Relaxed point defects in HfTa2B6 (P6/mmm)

Each is one defect in a periodic cell, named by the atoms that it adds and removes. Nearby atoms may have rearranged, and its site needn't be the most stable one. Unless it was free, the lattice is the bulk crystal's, which may come from another functional.

One interstitial H atom (B36HHf6Ta12), relaxed in PBEsol with the lattice free:
55
Lattice="-2.6875 4.6542 -13.3534 -0.0005 -0.0008 -20.0303 -2.6869 -4.6539 26.7069" pbc="T T T"
Hf -2.689 4.65 -30.053
Hf -2.687 4.652 -26.715
B -3.586 3.095 -21.709
B -3.586 3.095 -18.372
B -1.791 3.096 -18.366
B -0.913 1.558 -18.349
Ta -2.688 1.551 -16.7
Hf -2.688 4.652 -16.705
B -1.798 0.003 -15.035
B -4.474 1.558 -15.036
B -3.587 3.094 -15.038
Ta -2.687 1.554 -13.363
Hf -2.703 4.625 -13.366
B -1.796 0.004 -11.69
B -4.474 1.558 -11.696
B -3.587 3.094 -11.689
Ta -2.684 1.551 -10.036
B -3.573 0.001 -8.36
B -1.796 -0.001 -8.36
B -4.472 1.56 -8.425
B -3.586 3.095 -8.359
Ta -2.643 1.551 -6.692
H -4.462 1.577 -6.475
B -3.566 -0.013 -4.996
B -1.796 -0.003 -5.013
B -3.579 3.107 -4.994
B -4.473 1.559 -4.947
Ta -2.685 -1.553 -3.346
Ta -2.682 1.551 -3.338
B -4.471 -1.557 -1.682
B -3.574 0 -1.678
B -1.8 -0.001 -1.68
B -4.473 1.558 -1.675
Ta -2.683 -1.551 -0.009
Ta -2.685 1.553 -0.012
B -4.471 -1.555 1.664
B -3.574 0.002 1.656
B -1.802 0 1.664
B -4.473 1.56 1.657
Ta -2.687 -1.549 3.318
Hf -5.372 0.002 3.329
B -3.585 -3.095 4.994
B -4.475 -1.557 4.994
B -3.574 0.002 4.991
Ta -2.708 -1.514 6.661
Hf -5.373 0.001 6.666
B -3.574 0.002 8.34
Ta -2.688 -1.549 10.015
B -3.585 -3.096 11.676
B -4.473 -1.56 11.673
Ta -2.685 -1.55 13.342
B -3.583 -3.095 15.009
B -4.471 -1.562 15.017
B -3.583 -3.095 18.345
B -3.584 -3.095 21.694
